Relaxed crystal structures

ThIr2Si2 (I4/mmm), relaxed in PBEsol:
{"group": "I4/mmm", "cell": {"a": 4.08, "c": 10.113}, "sites": [["Th", "2a", 0, 0, 0], ["Ir", "4d", 0, 0.5, 0.25], ["Si", "4e", 0, 0, 0.3789]]}

YRh2Si2 (I4/mmm), relaxed in PBEsol:
{"group": "I4/mmm", "cell": {"a": 4.013, "c": 9.913}, "sites": [["Y", "2a", 0, 0, 0], ["Rh", "4d", 0, 0.5, 0.25], ["Si", "4e", 0, 0, 0.3781]]}

ThOs2Si2 (I4/mmm), relaxed in PBEsol:
{"group": "I4/mmm", "cell": {"a": 4.184, "c": 9.755}, "sites": [["Th", "2a", 0, 0, 0], ["Os", "4d", 0, 0.5, 0.25], ["Si", "4e", 0, 0, 0.3705]]}

UIr2Si2 (P4/nmm), no spin, relaxed in r2SCAN:
{"group": "P4/nmm", "origin": 2, "cell": {"a": 4.093, "c": 9.766}, "sites": [["U", "2c", 0.25, 0.25, 0.7438], ["Ir", "2a", 0.75, 0.25, 0], ["Ir", "2c", 0.25, 0.25, 0.3711], ["Si", "2b", 0.75, 0.25, 0.5], ["Si", "2c", 0.25, 0.25, 0.1326]]}

PaIr2Si2 (I4/mmm), relaxed in r2SCAN:
{"group": "I4/mmm", "cell": {"a": 4.039, "c": 10.01}, "sites": [["Pa", "2a", 0, 0, 0], ["Ir", "4d", 0, 0.5, 0.25], ["Si", "4e", 0, 0, 0.3825]]}

U4Ir8Si8H (Fmm2), no spin, relaxed in r2SCAN:
{"group": "Fmm2", "cell": {"a": 8.05, "b": 8.039, "c": 19.951}, "sites": [["U", "8c", 0, 0.2531, 0], ["U", "8d", 0.2485, 0, 0.2525], ["Ir", "4a", 0, 0, 0.1298], ["Ir", "4a", 0, 0, 0.3769], ["Ir", "4a", 0, 0, 0.6287], ["Ir", "4a", 0, 0, 0.8768], ["Ir", "8b", 0.25, 0.25, 0.1269], ["Ir", "8b", 0.25, 0.25, 0.3772], ["Si", "8c", 0, 0.2518, 0.1949], ["Si", "8c", 0, 0.2494, 0.81], ["Si", "8d", 0.2581, 0, 0.0601], ["Si", "8d", 0.2493, 0, 0.9442], ["H", "4a", 0, 0, 0.0421]]}

UIr2Si2 (I4/mmm), no spin, relaxed in r2SCAN:
{"group": "I4/mmm", "cell": {"a": 4.019, "c": 9.934}, "sites": [["U", "2a", 0, 0, 0], ["Ir", "4d", 0, 0.5, 0.25], ["Si", "4e", 0, 0, 0.3842]]}

ZrIr2Si2 (I4/mmm), relaxed in r2SCAN:
{"group": "I4/mmm", "cell": {"a": 3.962, "c": 9.856}, "sites": [["Zr", "2a", 0, 0, 0], ["Ir", "4d", 0, 0.5, 0.25], ["Si", "4e", 0, 0, 0.3832]]}

ZrIr2Si2 (P4/nmm), relaxed in r2SCAN:
{"group": "P4/nmm", "origin": 2, "cell": {"a": 4.025, "c": 9.701}, "sites": [["Zr", "2c", 0.25, 0.25, 0.7492], ["Ir", "2a", 0.75, 0.25, 0], ["Ir", "2c", 0.25, 0.25, 0.3711], ["Si", "2b", 0.75, 0.25, 0.5], ["Si", "2c", 0.25, 0.25, 0.1344]]}

ZrIr2Si2 (I4/mmm), relaxed in PBEsol:
{"group": "I4/mmm", "cell": {"a": 3.942, "c": 9.844}, "sites": [["Zr", "2a", 0, 0, 0], ["Ir", "4d", 0, 0.5, 0.25], ["Si", "4e", 0, 0, 0.3837]]}

ZrIr2Si2 (Pbcm), relaxed in r2SCAN:
{"group": "Pbcm", "cell": {"a": 7.867, "b": 7.056, "c": 5.441}, "sites": [["Zr", "4d", 0.2606, 0.0883, 0.25], ["Ir", "4c", 0.563, 0.25, 0], ["Ir", "4d", 0.0693, 0.446, 0.25], ["Si", "4d", 0.3784, 0.4648, 0.25], ["Si", "4c", 0.8841, 0.25, 0]]}

YIr2Si2 (Pnma), no spin, relaxed in r2SCAN:
{"group": "Pnma", "cell": {"a": 7.583, "b": 4.127, "c": 10.454}, "sites": [["Y", "4c", 0.2376, 0.25, 0.1711], ["Ir", "4c", 0.1094, 0.25, 0.4536], ["Ir", "4c", 0.1352, 0.25, 0.8651], ["Si", "4c", 0.4089, 0.25, 0.4743], ["Si", "4c", 0.4685, 0.25, 0.8358]]}
